Relaxed structures from a DFT study of SiHCl adsorbed on Mo(110)

They can include metastable forms and reference structures, such as a clean host or a free molecule. Learned potentials proposed many of the starting structures, and made any amorphous part.

A slab (ClHMo64Si), relaxed in rev-vdW-DF2 with the first 32 atoms held:
67
Lattice="10.9074 0 0 -3.6358 10.2836 0 0 0 22.5" pbc="T T F"
Mo 0 0 6
Mo 2.727 0 6
Mo 5.454 0 6
Mo 8.181 0 6
Mo -0.909 2.571 6
Mo 1.818 2.571 6
Mo 4.545 2.571 6
Mo 7.272 2.571 6
Mo -1.818 5.142 6
Mo 0.909 5.142 6
Mo 3.636 5.142 6
Mo 6.363 5.142 6
Mo -2.727 7.713 6
Mo 0 7.713 6
Mo 2.727 7.713 6
Mo 5.454 7.713 6
Mo 0.909 1.285 8.226
Mo 3.636 1.285 8.226
Mo 6.363 1.285 8.226
Mo 9.089 1.285 8.226
Mo 0 3.856 8.226
Mo 2.727 3.856 8.226
Mo 5.454 3.856 8.226
Mo 8.181 3.856 8.226
Mo -0.909 6.427 8.226
Mo 1.818 6.427 8.226
Mo 4.545 6.427 8.226
Mo 7.272 6.427 8.226
Mo -1.818 8.998 8.226
Mo 0.909 8.998 8.226
Mo 3.636 8.998 8.226
Mo 6.363 8.998 8.226
Mo 3.656 5.157 10.446
Mo 2.714 0.012 10.474
Mo 5.449 0 10.46
Mo 8.178 0.002 10.468
Mo -0.9 2.559 10.475
Mo 1.808 2.578 10.463
Mo 4.544 2.571 10.465
Mo 7.271 2.571 10.456
Mo -1.816 5.139 10.458
Mo 0.926 5.144 10.467
Mo 6.368 5.141 10.46
Mo -2.723 7.713 10.459
Mo -0.003 7.713 10.458
Mo 2.723 7.712 10.473
Mo 5.457 7.717 10.472
Mo 7.268 10.273 10.461
Mo 3.661 1.276 12.605
Mo 6.349 1.28 12.605
Mo 9.057 1.278 12.587
Mo -0.099 3.888 12.646
Mo 2.787 3.868 12.614
Mo 5.495 3.853 12.607
Mo 8.143 3.86 12.617
Mo -0.921 6.438 12.607
Mo 1.809 6.445 12.6
Mo 4.543 6.428 12.594
Mo 7.272 6.427 12.597
Mo -1.806 8.963 12.597
Mo 0.905 9.006 12.606
Mo 3.628 8.993 12.605
Mo 6.35 8.983 12.59
Mo 0.908 1.239 12.684
Si 1.479 3.196 14.55
H -0.083 3.76 14.561
Cl 0.86 1.149 15.23

A slab (ClHMo64Si), relaxed in rev-vdW-DF2 with the first 32 atoms held:
67
Lattice="10.9074 0 0 -3.6358 10.2836 0 0 0 22.5" pbc="T T F"
Mo 0 0 6
Mo 2.727 0 6
Mo 5.454 0 6
Mo 8.181 0 6
Mo -0.909 2.571 6
Mo 1.818 2.571 6
Mo 4.545 2.571 6
Mo 7.272 2.571 6
Mo -1.818 5.142 6
Mo 0.909 5.142 6
Mo 3.636 5.142 6
Mo 6.363 5.142 6
Mo -2.727 7.713 6
Mo 0 7.713 6
Mo 2.727 7.713 6
Mo 5.454 7.713 6
Mo 0.909 1.285 8.226
Mo 3.636 1.285 8.226
Mo 6.363 1.285 8.226
Mo 9.089 1.285 8.226
Mo 0 3.856 8.226
Mo 2.727 3.856 8.226
Mo 5.454 3.856 8.226
Mo 8.181 3.856 8.226
Mo -0.909 6.427 8.226
Mo 1.818 6.427 8.226
Mo 4.545 6.427 8.226
Mo 7.272 6.427 8.226
Mo -1.818 8.998 8.226
Mo 0.909 8.998 8.226
Mo 3.636 8.998 8.226
Mo 6.363 8.998 8.226
Mo 5.469 0.022 10.439
Mo 9.072 5.116 10.431
Mo -0.008 7.707 10.434
Mo -0.904 2.566 10.464
Mo 1.818 2.568 10.456
Mo 4.54 2.579 10.466
Mo 7.268 2.567 10.467
Mo 0.908 5.141 10.473
Mo 3.625 5.148 10.466
Mo 6.357 5.145 10.464
Mo 2.721 7.717 10.468
Mo 5.45 7.712 10.457
Mo 8.177 7.709 10.472
Mo -3.625 10.273 10.469
Mo -0.904 10.28 10.467
Mo 4.553 10.28 10.468
Mo 0.921 1.268 12.607
Mo 3.618 1.318 12.598
Mo 6.372 1.301 12.589
Mo 9.088 1.289 12.598
Mo 0.015 3.841 12.604
Mo 2.718 3.856 12.611
Mo 5.458 3.857 12.598
Mo 8.183 3.861 12.593
Mo -0.931 6.392 12.607
Mo 1.811 6.397 12.649
Mo 4.519 6.432 12.604
Mo 7.257 6.44 12.603
Mo 0.939 9.043 12.625
Mo 3.672 8.991 12.601
Mo 6.367 8.992 12.612
Mo -1.833 8.991 12.666
H 1.138 8.967 14.447
Si -0.059 7.741 14.464
Cl -0.111 7.679 16.534
